Relaxed crystal structures

V6AuGa (Pm-3), relaxed in r2SCAN:
{"group": "Pm-3", "cell": {"a": 4.845}, "sites": [["V", "6f", 0.2522, 0, 0.5], ["Au", "1a", 0, 0, 0], ["Ga", "1b", 0.5, 0.5, 0.5]]}

TaV3Ga2C2 (P3m1), relaxed in r2SCAN:
{"group": "P3m1", "cell": {"a": 2.979, "c": 12.955}, "sites": [["Ta", "1a", 0, 0, 0], ["V", "1a", 0, 0, 0.3316], ["V", "1b", "1/3", "2/3", 0.4969], ["V", "1b", "1/3", "2/3", 0.8177], ["Ga", "1a", 0, 0, 0.6572], ["Ga", "1b", "1/3", "2/3", 0.1724], ["C", "1c", "2/3", "1/3", 0.4143], ["C", "1c", "2/3", "1/3", 0.8985]]}

V6PdGa (Pm-3), relaxed in r2SCAN:
{"group": "Pm-3", "cell": {"a": 4.794}, "sites": [["V", "6f", 0.2494, 0, 0.5], ["Pd", "1a", 0, 0, 0], ["Ga", "1b", 0.5, 0.5, 0.5]]}

V10Ga6C (P-31m), relaxed in r2SCAN:
{"group": "P-31m", "cell": {"a": 7.316, "c": 4.872}, "sites": [["V", "2c", "1/3", "2/3", 0], ["V", "2d", "1/3", "2/3", 0.5], ["V", "6k", 0.2285, 0, 0.2505], ["Ga", "6k", 0.4024, 0, 0.7475], ["C", "1a", 0, 0, 0]]}

V6PdGa (Pm-3), no spin, relaxed in r2SCAN:
{"group": "Pm-3", "cell": {"a": 4.767}, "sites": [["V", "6f", 0.2492, 0, 0.5], ["Pd", "1a", 0, 0, 0], ["Ga", "1b", 0.5, 0.5, 0.5]]}
